Relaxed point defects in GaInAs2 (I-42d)

Each is one defect in a periodic cell, named by the atoms that it adds and removes. Nearby atoms may have rearranged, and its site needn't be the most stable one. Unless it was free, the lattice is the bulk crystal's, which may come from another functional.

One Ga vacancy (As32Ga15In16), relaxed in r2SCAN+rVV10:
63
Lattice="-11.7507 0 0 0 -11.7507 0 17.626 17.626 11.6539" pbc="T T T"
Ga -5.875 -5.875 0
Ga -5.875 0 0.001
In -8.894 -8.894 0.06
In -2.857 -2.857 0.06
As -1.132 -1.307 1.333
As 1.132 1.307 1.333
As -1.313 -7.367 1.449
As 1.313 -4.384 1.449
As -7.225 -1.462 1.448
As -4.525 1.462 1.448
As -7.209 -7.363 1.451
As -4.542 -4.388 1.451
In -2.866 -0.056 2.849
In 2.866 0.056 2.849
In -2.934 -5.889 2.899
In 2.934 -5.862 2.899
Ga -5.891 -2.93 2.903
Ga -0.049 -2.881 2.868
Ga -5.86 2.93 2.903
Ga 0.049 2.881 2.868
As -1.47 -4.253 4.36
As 4.406 -4.256 4.378
As -4.401 -1.609 4.352
As 1.474 -1.621 4.354
As -1.474 1.621 4.354
As 4.401 1.609 4.352
As -4.406 4.256 4.378
As 1.47 4.253 4.36
Ga 2.931 -2.924 5.835
Ga 8.8 -2.944 5.819
In 0 0 5.804
In 5.875 0 5.827
Ga 2.951 2.944 5.819
Ga 8.82 2.924 5.835
In 0 5.875 5.827
In 5.875 5.875 5.85
As 1.619 1.469 7.276
As 7.485 1.475 7.302
As 4.254 4.402 7.3
As 10.128 4.405 7.294
As 1.622 7.346 7.294
As 7.496 7.349 7.3
As 4.266 10.276 7.302
As 10.131 10.282 7.276
In 11.764 2.941 8.754
In 5.931 3.009 8.805
Ga 8.756 5.826 8.785
Ga 2.994 5.924 8.785
In 5.82 8.741 8.805
In 11.737 8.81 8.754
Ga 8.805 11.735 8.751
Ga 2.945 11.766 8.751
As 13.242 4.562 10.205
As 10.259 7.188 10.205
As 7.337 10.401 10.206
As 13.238 10.417 10.203
As 4.414 13.101 10.206
As 10.263 13.084 10.203
As 7.183 4.744 10.321
As 4.568 7.007 10.321
In 14.769 8.732 11.594
In 8.732 14.769 11.594
Ga 5.875 11.751 11.652
